Relaxed surfaces of IrRhP (Fm-3m)

Miller indices refer to the conventional cell with roughly a = 11.1 Å. A slab's termination, or an adsorbate's site, needn't be the most stable one. Unless it was free, the lattice is the bulk crystal's, which may come from another functional.

A (111) slab (16 Ir, 16 P and 16 Rh atoms), relaxed in RPBE:
48
Lattice="7.9085 0 0 -3.9543 6.849 0 0 0 25.6741" pbc="T T F"
Rh 1.99 1.149 7.235
Rh 5.918 1.149 7.235
Rh 3.954 4.551 7.235
Ir 0 4.566 7.314
P 0 0 8.018
P -1.971 3.428 8
P 1.971 3.428 8
P 0 6.842 8
Ir 0 2.247 8.806
Rh 3.954 2.283 8.792
Ir -2.008 5.726 8.806
Ir 2.008 5.726 8.806
Rh 0 0 10.446
Ir 3.954 0.017 10.405
Ir 1.992 3.416 10.405
Ir 5.917 3.416 10.405
P 0 2.295 11.218
P 3.954 2.283 11.228
P -1.966 5.701 11.218
P 1.966 5.701 11.218
Rh 1.971 1.138 12.035
Rh 5.938 1.138 12.035
Ir 0 4.566 12.033
Rh 3.954 4.573 12.035
Rh 0 2.276 13.64
Ir 3.954 2.283 13.641
Rh -1.983 5.711 13.64
Rh 1.983 5.711 13.64
P 0 4.566 14.446
P 1.988 1.148 14.457
P 5.921 1.148 14.457
P 3.954 4.554 14.457
Rh 0 0 15.229
Ir -1.962 3.433 15.269
Ir 1.962 3.433 15.269
Ir 0 6.832 15.269
Ir 1.946 1.123 16.868
Ir 5.963 1.123 16.868
Rh 0 4.566 16.882
Ir 3.954 4.602 16.868
P 0 0 17.656
P 3.954 0.007 17.674
P 1.983 3.421 17.674
P 5.926 3.421 17.674
Rh 0 2.298 18.439
Ir 3.954 2.283 18.361
Rh -1.964 5.7 18.439
Rh 1.964 5.7 18.439

A (111) slab with H added as an adsorbate (1 H, 16 Ir, 16 P and 16 Rh atoms), relaxed in RPBE with the first 32 atoms held:
49
Lattice="7.9085 0 0 -3.9543 6.849 0 0 0 25.6741" pbc="T T F"
Rh 1.99 1.149 5.985
Rh 5.918 1.149 5.985
Rh 3.954 4.551 5.985
Ir 0 4.566 6.064
P 0 0 6.768
P -1.971 3.428 6.75
P 1.971 3.428 6.75
P 0 6.842 6.75
Rh 3.954 2.283 7.542
Ir 0 2.247 7.556
Ir -2.008 5.726 7.556
Ir 2.008 5.726 7.556
Rh 0 0 9.196
Ir 3.954 0.017 9.155
Ir 1.992 3.416 9.155
Ir 5.917 3.416 9.155
P 0 2.295 9.968
P 3.954 2.283 9.978
P -1.966 5.701 9.968
P 1.966 5.701 9.968
Rh 1.971 1.138 10.785
Rh 5.938 1.138 10.785
Ir 0 4.566 10.783
Rh 3.954 4.573 10.785
Rh 0 2.276 12.39
Ir 3.954 2.283 12.391
Rh -1.983 5.711 12.39
Rh 1.983 5.711 12.39
P 1.988 1.148 13.207
P 5.921 1.148 13.207
P 0 4.566 13.196
P 3.954 4.554 13.207
Rh 0.001 0 13.982
Ir -1.962 3.433 14.018
Ir 1.964 3.429 14.026
Ir -0.003 6.835 14.026
Ir 1.938 1.119 15.629
Ir 5.961 1.131 15.621
Rh 0.003 4.568 15.63
Ir 3.96 4.596 15.621
P 0.002 0.001 16.415
P -1.961 3.434 16.42
P 1.978 3.427 16.427
P 0.003 6.848 16.427
Ir 3.945 2.278 17.141
Rh -0.006 2.303 17.192
Rh -1.963 5.692 17.192
Rh 1.972 5.705 17.18
H 3.543 2.046 18.673

A (111) slab with H added as an adsorbate (1 H, 16 Ir, 16 P and 16 Rh atoms), relaxed in RPBE with the first 32 atoms held:
49
Lattice="7.9085 0 0 -3.9543 6.849 0 0 0 25.6741" pbc="T T F"
Rh 1.99 1.149 5.985
Rh 5.918 1.149 5.985
Rh 3.954 4.551 5.985
Ir 0 4.566 6.064
P 0 0 6.768
P -1.971 3.428 6.75
P 1.971 3.428 6.75
P 0 6.842 6.75
Rh 3.954 2.283 7.542
Ir 0 2.247 7.556
Ir -2.008 5.726 7.556
Ir 2.008 5.726 7.556
Rh 0 0 9.196
Ir 3.954 0.017 9.155
Ir 1.992 3.416 9.155
Ir 5.917 3.416 9.155
P 0 2.295 9.968
P 3.954 2.283 9.978
P -1.966 5.701 9.968
P 1.966 5.701 9.968
Rh 1.971 1.138 10.785
Rh 5.938 1.138 10.785
Ir 0 4.566 10.783
Rh 3.954 4.573 10.785
Rh 0 2.276 12.39
Ir 3.954 2.283 12.391
Rh -1.983 5.711 12.39
Rh 1.983 5.711 12.39
P 1.988 1.148 13.207
P 5.921 1.148 13.207
P 0 4.566 13.196
P 3.954 4.554 13.207
Rh 7.908 0 13.971
Ir -1.971 3.428 14.019
Ir 1.965 3.441 14.024
Ir 0.008 6.83 14.024
Ir 1.952 1.127 15.606
Ir 5.984 1.11 15.636
Rh -0.023 4.553 15.627
Ir 3.953 4.627 15.636
P 0.028 0.016 16.404
P 3.949 0.017 16.417
P 1.99 3.411 16.417
P 5.928 3.423 16.425
Ir 3.965 2.289 17.095
Rh 0.016 2.296 17.198
Rh 1.875 5.649 17.22
Rh -1.958 5.715 17.198
H 1.1 5.201 18.535

A (111) slab with S added as an adsorbate (16 Ir, 16 P, 16 Rh and 1 S atoms), relaxed in RPBE with the first 32 atoms held:
49
Lattice="7.9085 0 0 -3.9543 6.849 0 0 0 25.6741" pbc="T T F"
Rh 1.99 1.149 5.985
Rh 5.918 1.149 5.985
Rh 3.954 4.551 5.985
Ir 0 4.566 6.064
P 0 0 6.768
P -1.971 3.428 6.75
P 1.971 3.428 6.75
P 0 6.842 6.75
Rh 3.954 2.283 7.542
Ir 0 2.247 7.556
Ir -2.008 5.726 7.556
Ir 2.008 5.726 7.556
Rh 0 0 9.196
Ir 3.954 0.017 9.155
Ir 1.992 3.416 9.155
Ir 5.917 3.416 9.155
P 0 2.295 9.968
P 3.954 2.283 9.978
P -1.966 5.701 9.968
P 1.966 5.701 9.968
Rh 1.971 1.138 10.785
Rh 5.938 1.138 10.785
Ir 0 4.566 10.783
Rh 3.954 4.573 10.785
Rh 0 2.276 12.39
Ir 3.954 2.283 12.391
Rh -1.983 5.711 12.39
Rh 1.983 5.711 12.39
P 1.988 1.148 13.207
P 5.921 1.148 13.207
P 0 4.566 13.196
P 3.954 4.554 13.207
Ir 1.958 3.436 13.983
Ir -1.959 3.473 14.039
Rh -3.917 6.828 13.998
Ir -0.033 6.809 14.039
Ir 5.958 1.126 15.513
Ir 1.947 1.224 15.676
Rh 0.083 4.518 15.725
Ir 3.868 4.551 15.676
P -1.988 3.485 16.402
P -3.919 6.829 16.368
P -0.058 6.828 16.402
P 1.994 3.415 16.479
Ir 4.106 2.196 17.228
Rh -1.986 5.713 17.167
Rh -0.194 2.163 17.3
Rh 1.984 5.936 17.3
S 5.838 1.195 18.592

A (111) slab with S added as an adsorbate (16 Ir, 16 P, 16 Rh and 1 S atoms), relaxed in RPBE with the first 32 atoms held:
49
Lattice="7.9085 0 0 -3.9543 6.849 0 0 0 25.6741" pbc="T T F"
Rh 1.99 1.149 5.985
Rh 5.918 1.149 5.985
Rh 3.954 4.551 5.985
Ir 0 4.566 6.064
P 0 0 6.768
P -1.971 3.428 6.75
P 1.971 3.428 6.75
P 0 6.842 6.75
Rh 3.954 2.283 7.542
Ir 0 2.247 7.556
Ir -2.008 5.726 7.556
Ir 2.008 5.726 7.556
Rh 0 0 9.196
Ir 3.954 0.017 9.155
Ir 1.992 3.416 9.155
Ir 5.917 3.416 9.155
P 0 2.295 9.968
P 3.954 2.283 9.978
P -1.966 5.701 9.968
P 1.966 5.701 9.968
Rh 1.971 1.138 10.785
Rh 5.938 1.138 10.785
Ir 0 4.566 10.783
Rh 3.954 4.573 10.785
Rh 0 2.276 12.39
Ir 3.954 2.283 12.391
Rh -1.983 5.711 12.39
Rh 1.983 5.711 12.39
P 1.988 1.148 13.207
P 5.921 1.148 13.207
P 0 4.566 13.196
P 3.954 4.554 13.207
Rh 0 0 13.963
Ir 3.954 0.015 14.025
Ir 1.99 3.417 14.025
Ir 5.919 3.417 14.025
Rh 0 4.566 15.532
Ir 1.885 1.089 15.674
Ir 6.023 1.089 15.674
Ir 3.954 4.672 15.674
P 3.954 0.056 16.39
P 2.026 3.396 16.39
P 5.883 3.396 16.39
P 0 0 16.451
Ir 3.954 2.283 17.096
Rh 0 2.501 17.275
Rh -1.788 5.598 17.275
Rh 1.788 5.598 17.275
S 0 4.566 18.591
